Relaxed structures: Nb6RuIn

In Nb6RuIn, one Ru atom in 4 was replaced by Cu, Ir or Au. All runs used one cell of 32 atoms, in which the atoms and the lattice relaxed.

Nb6RuIn (Pm-3), relaxed in r2SCAN+SOC:
{"group": "Pm-3", "cell": {"a": 5.218}, "sites": [["In", "1b", 0.5, 0.5, 0.5], ["Nb", "6f", 0, 0.5, 0.241], ["Ru", "1a", 0, 0, 0]]}

Nb6RuIn (Pm-3), relaxed in HSE06:
{"group": "Pm-3", "cell": {"a": 5.194}, "sites": [["In", "1b", 0.5, 0.5, 0.5], ["Nb", "6f", 0, 0.5, 0.2411], ["Ru", "1a", 0, 0, 0]]}

Cu substituting for Ru in Nb6RuIn (Pm-3), 1 in 4, relaxed in r2SCAN:
{"group": "Im-3", "cell": {"a": 10.432}, "sites": [["Cu", "2a", 0, 0, 0], ["In", "8c", 0.25, 0.25, 0.25], ["Nb", "24g", 0, 0.2505, 0.1208], ["Nb", "24g", 0, 0.2527, 0.3799], ["Ru", "6b", 0, 0, 0.5]]}

Cu substituting for Ru in Nb6RuIn (Pm-3), 1 in 4, relaxed in PBEsol:
{"group": "Im-3", "cell": {"a": 10.349}, "sites": [["Cu", "2a", 0, 0, 0], ["In", "8c", 0.25, 0.25, 0.25], ["Nb", "24g", 0, 0.2507, 0.1207], ["Nb", "24g", 0, 0.2524, 0.3799], ["Ru", "6b", 0, 0, 0.5]]}

Cu substituting for Ru in Nb6RuIn (Pm-3), 1 in 4, relaxed in r2SCAN+SOC:
{"group": "Im-3", "cell": {"a": 10.433}, "sites": [["Cu", "2a", 0, 0, 0], ["In", "8c", 0.25, 0.25, 0.25], ["Nb", "24g", 0, 0.2505, 0.1209], ["Nb", "24g", 0, 0.2527, 0.3799], ["Ru", "6b", 0, 0, 0.5]]}

Cu substituting for Ru in Nb6RuIn (Pm-3), 1 in 4, relaxed in HSE06:
{"group": "Im-3", "cell": {"a": 10.391}, "sites": [["Cu", "2a", 0, 0, 0], ["In", "8c", 0.25, 0.25, 0.25], ["Nb", "24g", 0, 0.2513, 0.1209], ["Nb", "24g", 0, 0.2538, 0.3798], ["Ru", "6b", 0, 0, 0.5]]}

Ir substituting for Ru in Nb6RuIn (Pm-3), 1 in 4, relaxed in r2SCAN:
{"group": "Im-3", "cell": {"a": 10.437}, "sites": [["In", "8c", 0.25, 0.25, 0.25], ["Ir", "2a", 0, 0, 0], ["Nb", "24g", 0, 0.2496, 0.3796], ["Nb", "24g", 0, 0.2502, 0.1206], ["Ru", "6b", 0, 0, 0.5]]}

Ir substituting for Ru in Nb6RuIn (Pm-3), 1 in 4, relaxed in PBEsol:
{"group": "Im-3", "cell": {"a": 10.355}, "sites": [["In", "8c", 0.25, 0.25, 0.25], ["Ir", "2a", 0, 0, 0], ["Nb", "24g", 0, 0.2497, 0.3798], ["Nb", "24g", 0, 0.2502, 0.1205], ["Ru", "6b", 0, 0, 0.5]]}

Ir substituting for Ru in Nb6RuIn (Pm-3), 1 in 4, relaxed in r2SCAN+SOC:
{"group": "Im-3", "cell": {"a": 10.438}, "sites": [["In", "8c", 0.25, 0.25, 0.25], ["Ir", "2a", 0, 0, 0], ["Nb", "24g", 0, 0.2496, 0.3796], ["Nb", "24g", 0, 0.2501, 0.1207], ["Ru", "6b", 0, 0, 0.5]]}

Ir substituting for Ru in Nb6RuIn (Pm-3), 1 in 4, relaxed in HSE06:
{"group": "Im-3", "cell": {"a": 10.391}, "sites": [["In", "8c", 0.25, 0.25, 0.25], ["Ir", "2a", 0, 0, 0], ["Nb", "24g", 0, 0.2495, 0.3796], ["Nb", "24g", 0, 0.2503, 0.1208], ["Ru", "6b", 0, 0, 0.5]]}

Au substituting for Ru in Nb6RuIn (Pm-3), 1 in 4, relaxed in r2SCAN:
{"group": "Im-3", "cell": {"a": 10.462}, "sites": [["Au", "2a", 0, 0, 0], ["In", "8c", 0.25, 0.25, 0.25], ["Nb", "24g", 0, 0.2513, 0.3793], ["Nb", "24g", 0, 0.2556, 0.1207], ["Ru", "6b", 0, 0, 0.5]]}

Au substituting for Ru in Nb6RuIn (Pm-3), 1 in 4, relaxed in PBEsol:
{"group": "Im-3", "cell": {"a": 10.377}, "sites": [["Au", "2a", 0, 0, 0], ["In", "8c", 0.25, 0.25, 0.25], ["Nb", "24g", 0, 0.2511, 0.3795], ["Nb", "24g", 0, 0.2553, 0.1208], ["Ru", "6b", 0, 0, 0.5]]}

Au substituting for Ru in Nb6RuIn (Pm-3), 1 in 4, relaxed in r2SCAN+SOC:
{"group": "Im-3", "cell": {"a": 10.461}, "sites": [["Au", "2a", 0, 0, 0], ["In", "8c", 0.25, 0.25, 0.25], ["Nb", "24g", 0, 0.2513, 0.3793], ["Nb", "24g", 0, 0.2553, 0.1208], ["Ru", "6b", 0, 0, 0.5]]}

Au substituting for Ru in Nb6RuIn (Pm-3), 1 in 4, relaxed in HSE06:
{"group": "Im-3", "cell": {"a": 10.419}, "sites": [["Au", "2a", 0, 0, 0], ["In", "8c", 0.25, 0.25, 0.25], ["Nb", "24g", 0, 0.2519, 0.3787], ["Nb", "24g", 0, 0.257, 0.1203], ["Ru", "6b", 0, 0, 0.5]]}
